Relaxed structures: R-3m CdCN2(01-12) on P63/mmc MoSe2(0001)

5 cells of CdCN2(01-12) on 10 of MoSe2(0001), with [4-1-3-1] along [5-4-10]; the film is strained by +3.1% and −1.2% in the plane and −0.8% along its normal. The learned potential PET-MAD placed the film on the substrate, for up to three pairs of terminations. DFT then relaxed up to 6 Å on each side of the interface, with the rest of the substrate held and the rest of the film rigid, and the same atoms of each slab alone.

The strained slab of R-3m CdCN2(01-12) alone (35 C, 35 Cd and 70 N atoms), relaxed in r2SCAN+rVV10:
140
Lattice="-1.655 8.5995 0 -9.9299 -5.733 0 0 0 30.24" pbc="T T F"
N -5.967 -3.346 6.513
N -8.615 -1.053 6.513
N -2.326 0.667 6.513
N -11.263 1.24 6.513
N -4.974 2.96 6.513
C -9.423 -1.923 6.785
C -3.134 -0.203 6.785
C -5.782 2.09 6.785
C -8.43 4.383 6.785
C -2.141 6.103 6.785
Cd -9.97 -5.127 6.875
Cd -6.329 -1.114 6.875
Cd -8.977 1.18 6.875
Cd -2.688 2.899 6.875
Cd -5.336 5.193 6.875
N -10.246 -2.807 7.087
N -3.957 -1.088 7.087
N -6.605 1.206 7.087
N -9.253 3.499 7.087
N -2.964 5.219 7.087
N -6.391 -1.196 9.197
N -0.102 0.523 9.197
N -9.039 1.097 9.197
N -2.75 2.817 9.197
N -5.398 5.11 9.197
Cd -10.339 -2.894 9.515
Cd -4.05 -1.174 9.515
Cd -6.698 1.119 9.515
Cd -9.346 3.413 9.515
Cd -3.057 5.132 9.515
C -7.195 -2.038 9.583
C -0.907 -0.318 9.584
C -9.844 0.256 9.584
C -3.555 1.975 9.583
C -6.202 4.269 9.584
N -8.004 -2.882 9.966
N -10.652 -0.589 9.966
N -4.363 1.131 9.966
N -7.011 3.425 9.966
N -3.37 7.438 9.966
N -4.22 -1.411 11.825
N -6.867 0.883 11.825
N -0.579 2.603 11.825
N -9.515 3.176 11.825
N -3.227 4.896 11.825
Cd -8.171 -3.044 12.321
C -5.03 -2.188 12.322
Cd -10.819 -0.751 12.321
C -7.678 0.105 12.322
Cd -4.53 0.969 12.321
C -1.389 1.825 12.322
C -10.326 2.398 12.322
Cd -7.178 3.262 12.321
C -4.037 4.118 12.322
Cd -3.537 7.276 12.321
N -5.839 -2.97 12.818
N -8.487 -0.677 12.818
N -2.198 1.043 12.818
N -11.135 1.617 12.818
N -4.846 3.337 12.818
N -8.367 -3.376 14.623
N -4.726 0.637 14.623
N -7.374 2.93 14.623
N -1.085 4.65 14.623
N -3.733 6.943 14.623
C -9.177 -4.154 15.12
Cd -6.03 -3.29 15.119
Cd -8.678 -0.997 15.119
C -5.536 -0.141 15.12
Cd -2.389 0.723 15.119
C -8.184 2.152 15.12
Cd -5.037 3.017 15.119
C -1.895 3.872 15.12
C -4.543 6.166 15.12
Cd -1.396 7.03 15.119
N -9.987 -4.936 15.616
N -6.346 -0.922 15.616
N -8.994 1.371 15.616
N -2.705 3.091 15.616
N -5.353 5.384 15.616
N -8.874 -1.329 17.421
N -2.585 0.391 17.421
N -5.233 2.684 17.421
N -7.881 4.978 17.421
N -1.592 6.697 17.421
C -9.684 -2.106 17.918
Cd -6.536 -1.242 17.917
C -3.395 -0.387 17.918
Cd -0.247 0.478 17.917
Cd -9.184 1.051 17.917
C -6.043 1.907 17.918
Cd -2.896 2.771 17.917
C -8.691 4.2 17.918
Cd -5.543 5.064 17.917
C -2.402 5.92 17.918
N -4.204 -1.168 18.413
N -6.852 1.125 18.413
N -0.564 2.845 18.413
N -9.5 3.418 18.413
N -3.211 5.138 18.413
N -6.711 -1.416 20.271
N -0.422 0.304 20.271
N -9.359 0.877 20.271
N -3.07 2.597 20.271
N -5.718 4.89 20.271
C -7.52 -2.263 20.646
C -1.231 -0.543 20.646
C -10.168 0.03 20.646
C -3.879 1.75 20.646
C -6.527 4.043 20.646
Cd -4.379 -1.409 20.735
Cd -7.027 0.884 20.735
Cd -0.738 2.604 20.735
Cd -9.675 3.177 20.735
Cd -3.386 4.897 20.735
N -8.325 -3.105 21.021
N -4.684 0.908 21.021
N -7.332 3.202 21.021
N -1.043 4.922 21.021
N -3.691 7.215 21.021
N -4.452 -1.474 23.175
N -7.1 0.819 23.175
N -0.811 2.539 23.175
N -9.748 3.112 23.175
N -3.459 4.832 23.175
Cd -8.377 -3.172 23.372
Cd -4.736 0.841 23.372
Cd -7.384 3.134 23.372
Cd -1.095 4.854 23.372
Cd -3.743 7.147 23.372
C -5.279 -2.359 23.459
C -7.927 -0.066 23.459
C -1.638 1.654 23.459
C -10.575 2.227 23.459
C -4.286 3.947 23.459
N -6.089 -3.23 23.713
N -8.737 -0.937 23.713
N -2.448 0.783 23.713
N -5.096 3.077 23.713
N -1.455 7.09 23.713
